Relaxed structures: Pnma SrTa2O6(100) on F-43m GaAs(110)

1 cell of SrTa2O6(100) on 2 of GaAs(110), with [001] along [001]; the film is strained by +4.8% and +0.7% in the plane and −1.4% along its normal. The learned potential PET-MAD placed the film on the substrate, for up to three pairs of terminations. DFT then relaxed up to 6 Å on each side of the interface, with the rest of the substrate held and the rest of the film rigid, and the same atoms of each slab alone.

The interface (24 As, 24 Ga, 48 O, 8 Sr and 16 Ta atoms), relaxed in r2SCAN+rVV10:
120
Lattice="0 5.6497 0 -7.9899 0 0 0 0 60.48" pbc="T T F"
As -4.003 1.229 7.646
As -0.008 1.229 7.646
Ga -6 2.421 8.315
Ga -2.005 2.421 8.315
Ga -3.996 0.015 9.8
Ga -0.001 0.015 9.8
As -5.995 4.246 9.899
As -2 4.246 9.899
As -3.996 1.387 11.865
As -0.001 1.387 11.865
Ga -5.992 2.811 11.897
Ga -1.998 2.811 11.897
Ga -3.995 0 13.879
Ga 0 0 13.879
As -5.992 4.237 13.879
As -1.998 4.237 13.879
As -3.995 1.412 15.876
As 0 1.412 15.876
Ga -5.992 2.825 15.876
Ga -1.998 2.825 15.876
Ga -3.995 0 17.874
Ga 0 0 17.874
As -5.992 4.237 17.874
As -1.998 4.237 17.874
As -3.995 1.412 19.871
As 0 1.412 19.871
Ga -5.992 2.825 19.871
Ga -1.998 2.825 19.871
Ga -3.995 0 21.869
Ga 0 0 21.869
As -5.992 4.237 21.869
As -1.998 4.237 21.869
As -3.995 1.412 23.866
As 0 1.412 23.866
Ga -5.992 2.825 23.866
Ga -1.998 2.825 23.866
Ga -0.005 0 25.866
As -5.999 4.229 25.863
As -2.003 4.243 25.862
Ga -4.002 5.649 25.863
As -3.986 1.441 27.853
As -0.033 1.434 27.86
Ga -6.007 2.83 27.877
Ga -2.006 2.874 27.889
Ga -3.889 5.453 29.644
Ga -0.125 5.48 29.686
As -6.009 4.247 29.85
As -2.009 3.983 30.047
O -7.916 0.69 31.509
O -3.924 0.658 31.496
Sr -5.863 2.137 31.962
Ta -7.835 5.319 33.043
Ta -3.731 5.287 33.019
O -1.886 5.018 33.097
O -5.933 5.535 33.206
O -7.638 3.402 33.494
O -4.189 3.434 33.511
O -3.653 0.745 34.546
O -0.201 0.75 34.562
Ta -7.724 2.556 35.22
Ta -3.756 2.607 35.214
O -1.911 2.912 35.208
O -5.897 2.175 35.32
Sr -1.898 5.454 36.34
O -7.681 4.068 36.477
O -4.117 4.062 36.481
O -3.68 1.598 37.014
O -0.128 1.598 37.024
Sr -5.9 0.215 37.173
O -1.899 3.558 38.183
O -5.877 2.703 38.349
Ta -4.038 3.037 38.308
Ta -0.09 3.103 38.292
O -7.525 4.861 39.067
O -4.236 4.876 39.059
O -3.535 2.034 39.876
O -0.241 2.05 39.884
Ta -0.044 0.211 40.637
O -1.881 5.525 40.6
Ta -4.087 0.277 40.653
O -5.892 0.732 40.763
Sr -1.907 3.038 41.773
O -7.675 4.421 41.929
O -4.12 4.421 41.919
O -3.682 1.244 42.45
O -0.13 1.242 42.442
Sr -5.903 2.629 42.596
O -1.911 4.939 43.613
Ta -3.723 5.391 43.719
Ta -7.764 5.452 43.735
O -5.921 0.14 43.775
O -7.566 3.613 44.483
O -4.269 3.628 44.489
O -3.57 0.788 45.313
O -0.272 0.802 45.308
O -1.928 2.963 46.023
Ta -7.719 2.565 46.081
Ta -3.771 2.629 46.063
O -5.908 2.116 46.189
Sr -1.905 5.457 47.199
O -7.68 4.068 47.346
O -4.127 4.069 47.353
O -3.671 1.606 47.886
O -0.125 1.598 47.898
Sr -5.907 0.214 47.995
O -1.902 3.522 49.046
O -5.887 2.678 49.149
Ta -4.068 3.063 49.154
Ta -0.086 3.116 49.16
O -7.498 4.873 49.795
O -4.254 4.898 49.801
O -3.608 2.312 50.901
O -0.2 2.332 50.924
O -1.877 0.171 50.965
Ta -7.944 0.382 51.259
Ta -4.066 0.428 51.285
O -5.927 0.737 51.355
Sr -1.951 3.683 52.314
O -0.071 5.147 52.81
O -3.745 5.223 52.827

The strained slab of Pnma SrTa2O6(100) alone (48 O, 8 Sr and 16 Ta atoms), relaxed in r2SCAN+rVV10:
72
Lattice="0 5.6497 0 -7.9899 0 0 0 0 34.56" pbc="T T F"
O -4.086 0.447 6.635
O -7.742 0.519 6.651
Sr -5.875 1.996 7.115
O -1.899 4.947 8.092
Ta -7.879 5.296 8.207
Ta -3.767 5.252 8.181
O -7.621 3.346 8.538
O -5.943 5.516 8.51
O -4.213 3.362 8.56
O -3.557 0.77 9.669
O -0.32 0.799 9.673
Ta -7.731 2.56 10.306
Ta -3.749 2.613 10.308
O -1.926 3 10.305
O -5.911 2.162 10.409
Sr -1.912 5.471 11.497
O -7.687 4.077 11.566
O -4.14 4.07 11.576
O -3.689 1.611 12.108
O -0.137 1.611 12.118
Sr -5.909 0.228 12.267
O -1.908 3.571 13.278
O -5.886 2.716 13.444
Ta -4.047 3.05 13.402
Ta -0.099 3.116 13.386
O -7.534 4.874 14.161
O -4.245 4.889 14.153
O -3.544 2.047 14.97
O -0.25 2.063 14.978
Ta -0.053 0.224 15.731
Ta -4.096 0.29 15.747
O -1.89 5.538 15.694
O -5.901 0.745 15.857
Sr -1.916 3.051 16.867
O -7.684 4.434 17.023
O -4.129 4.434 17.013
O -3.691 1.257 17.544
O -0.139 1.255 17.536
Sr -5.912 2.642 17.69
O -1.92 4.952 18.707
Ta -3.732 5.404 18.813
Ta -7.773 5.465 18.829
O -5.93 0.153 18.869
O -7.575 3.626 19.578
O -4.278 3.641 19.583
O -3.579 0.801 20.407
O -0.281 0.815 20.402
O -1.937 2.976 21.117
Ta -7.728 2.578 21.175
Ta -3.78 2.642 21.158
O -5.917 2.129 21.283
Sr -1.914 5.47 22.293
O -7.689 4.081 22.441
O -4.136 4.082 22.448
O -3.68 1.619 22.98
O -0.134 1.611 22.992
Sr -5.916 0.227 23.089
O -1.911 3.535 24.14
O -5.896 2.691 24.243
Ta -4.077 3.076 24.249
Ta -0.096 3.129 24.254
O -7.507 4.886 24.889
O -4.263 4.911 24.895
O -3.617 2.325 25.996
O -0.209 2.345 26.019
O -1.886 0.184 26.059
Ta -7.953 0.395 26.353
Ta -4.075 0.441 26.379
O -5.936 0.75 26.449
Sr -1.96 3.696 27.408
O -3.754 5.236 27.921
O -0.08 5.16 27.904
